Relaxed surfaces of Bi4GeSe7 (P-3m1)

Miller indices refer to the conventional cell with roughly a = 4.2 Å, c = 23.9 Å. A slab's termination, or an adsorbate's site, needn't be the most stable one. Unless it was free, the lattice is the bulk crystal's, which may come from another functional.

A (0001) slab (4 Bi, 1 Ge and 7 Se atoms), relaxed in r2SCAN+rVV10 with the first 6 atoms held:
12
Lattice="4.1135 0 0 -2.0568 3.5624 0 0 0 34.4753" pbc="T T F"
Ge 0 0 12.316
Se 2.057 1.187 13.867
Bi 0 2.375 15.836
Se 0 0 17.403
Se 2.057 1.187 20.214
Bi 0 2.375 21.784
Se 0 0 7.235
Bi 2.057 1.187 8.796
Se 0 2.375 10.768
Se 0 0 23.725
Bi 2.057 1.187 25.675
Se 0 2.375 27.239

A (0001) slab (8 Bi, 2 Ge and 14 Se atoms), relaxed in r2SCAN+rVV10:
24
Lattice="4.1135 0 0 0 7.1249 0 0 0 37.2864" pbc="T T F"
Ge 0 6.983 7.557
Se 2.057 1.08 8.704
Se 0 4.853 8.767
Bi 2.057 5.879 10.636
Bi 0 2.304 10.833
Se 0 0.006 12.275
Se 2.057 3.524 12.299
Se 2.057 1.186 15.129
Se 0 4.751 15.129
Bi 0 2.372 16.696
Bi 2.057 5.939 16.7
Se 2.057 3.563 18.643
Se 0 7.124 18.643
Bi 2.057 1.191 20.59
Bi 0 4.749 20.586
Se 0 2.376 22.158
Se 2.057 5.936 22.158
Se 0 0.038 24.987
Se 2.057 3.556 25.011
Bi 2.057 1.258 26.454
Bi 0 4.808 26.65
Se 2.057 5.834 28.52
Se 0 2.482 28.583
Ge 2.057 3.704 29.729

A (10-14) slab (16 Bi, 4 Ge and 28 Se atoms), relaxed in r2SCAN+rVV10 with the first 24 atoms held:
48
Lattice="4.1135 0 0 0 26.9091 0 0 0 24.1826" pbc="T T F"
Se 2.057 2.428 10.252
Bi 0 0.47 10.429
Se 0 13.922 10.427
Se 2.057 25.08 10.394
Bi 2.057 7.402 10.557
Se 0 9.682 10.58
Bi 2.057 11.961 10.604
Ge 0 23.136 10.58
Se 0 5.442 10.733
Bi 0 18.893 10.731
Se 2.057 21.192 10.767
Se 2.057 16.935 10.909
Se 0 0.542 13.274
Se 2.057 12.035 13.449
Se 0 23.194 13.416
Bi 2.057 25.493 13.451
Bi 0 5.515 13.579
Se 2.057 7.795 13.602
Bi 0 10.075 13.626
Ge 2.057 21.25 13.602
Se 2.057 3.555 13.755
Bi 2.057 17.007 13.753
Se 0 19.306 13.789
Se 0 15.048 13.931
Se 0 4.357 7.292
Bi 2.057 2.595 7.473
Se 2.057 15.9 7.459
Se 0 26.885 7.509
Se 2.057 11.588 7.628
Bi 0 14.134 7.637
Bi 0 9.551 7.791
Ge 2.057 25.234 7.776
Se 2.057 7.452 7.851
Se 0 18.89 7.995
Bi 2.057 20.925 7.981
Se 0 23.019 8.026
Se 2.057 21.367 16.156
Bi 0 23.461 16.202
Se 2.057 25.496 16.188
Se 0 10.025 16.331
Bi 2.057 7.926 16.392
Ge 0 19.152 16.407
Bi 2.057 3.343 16.546
Se 0 5.888 16.555
Se 0 1.577 16.724
Bi 0 14.882 16.709
Se 2.057 17.501 16.674
Se 2.057 13.12 16.891

A (10-13) slab (16 Bi, 4 Ge and 28 Se atoms), relaxed in r2SCAN+rVV10 with the first 18 atoms held:
48
Lattice="4.1135 0 0 2.0568 25.2045 0 0 0 27.4818" pbc="T T F"
Ge 2.057 22.183 11.526
Se 4.114 20.276 11.944
Bi 2.057 17.989 12.185
Se 2.057 13.017 12.479
Se 4.114 16.066 12.595
Bi 4.114 11.092 12.889
Se 2.057 8.826 13.139
Bi 4.114 6.56 13.389
Se 4.114 1.585 13.683
Se 2.057 4.635 13.799
Bi 4.114 24.867 14.094
Se 2.057 22.58 14.334
Ge 4.114 20.673 14.752
Se 2.057 18.765 15.17
Bi 4.114 16.479 15.411
Se 4.114 11.506 15.705
Se 2.057 14.556 15.822
Bi 2.057 9.581 16.115
Se 4.114 4.784 7.308
Bi 2.057 3.055 7.69
Se 4.114 0.419 8.007
Ge 4.114 23.988 8.467
Se 2.057 21.787 9.001
Bi 4.114 19.699 9.204
Se 4.114 14.621 9.29
Se 2.057 17.681 9.464
Bi 2.057 12.89 9.684
Se 4.114 10.357 9.984
Bi 2.057 8.357 10.382
Se 2.057 3.201 10.457
Se 4.114 6.275 10.721
Bi 4.114 1.271 10.812
Se 4.114 24.136 11.052
Se 4.114 7.258 16.515
Bi 2.057 4.908 16.754
Se 4.114 25.197 16.791
Se 4.114 2.982 17.083
Bi 2.057 23.177 17.075
Se 4.114 21.097 17.277
Ge 2.057 18.923 17.789
Se 4.114 17.314 18.25
Bi 2.057 14.713 18.6
Se 2.057 9.798 18.834
Se 4.114 12.984 18.987
Bi 4.114 7.738 19.201
Se 2.057 5.665 19.587
Bi 4.114 3.093 19.865
Se 2.057 1.351 20.226

A (10-12) slab (16 Bi, 4 Ge and 28 Se atoms), relaxed in r2SCAN+rVV10 with the first 18 atoms held:
48
Lattice="4.1135 0 0 0 23.9126 0 0 0 28.4321" pbc="T T F"
Se 2.057 23.623 11.844
Bi 0 12.045 11.962
Se 2.057 9.833 12.516
Ge 0 21.79 12.516
Bi 0 7.622 13.069
Se 2.057 19.956 13.187
Se 2.057 5.77 13.735
Bi 0 17.723 13.734
Se 0 2.733 14.031
Se 2.057 15.873 14.401
Bi 2.057 0.883 14.698
Se 0 12.836 14.697
Se 0 22.562 15.245
Bi 2.057 10.983 15.363
Se 0 8.772 15.916
Ge 2.057 20.728 15.916
Bi 2.057 6.56 16.47
Se 0 18.894 16.588
Se 0 4.99 7.29
Bi 2.057 3.33 7.901
Se 0 15.123 7.989
Se 0 0.771 8.588
Bi 2.057 13.451 8.59
Se 0 10.951 9.177
Ge 2.057 23.126 9.285
Bi 2.057 9.009 9.845
Se 0 21.032 10.063
Se 0 6.988 10.444
Se 2.057 3.868 10.625
Bi 2.057 18.988 10.554
Se 0 17.023 11.1
Bi 0 2.007 11.242
Se 2.057 13.915 11.339
Se 0 4.69 17.093
Bi 2.057 16.598 17.19
Se 2.057 1.582 17.332
Se 0 14.738 17.807
Bi 0 23.53 17.878
Se 2.057 11.618 17.988
Se 2.057 21.486 18.369
Bi 0 9.596 18.587
Ge 0 19.392 19.147
Se 2.057 7.654 19.255
Bi 0 5.154 19.842
Se 2.057 17.834 19.844
Se 2.057 3.482 20.443
Bi 0 15.276 20.531
Se 2.057 13.615 21.142
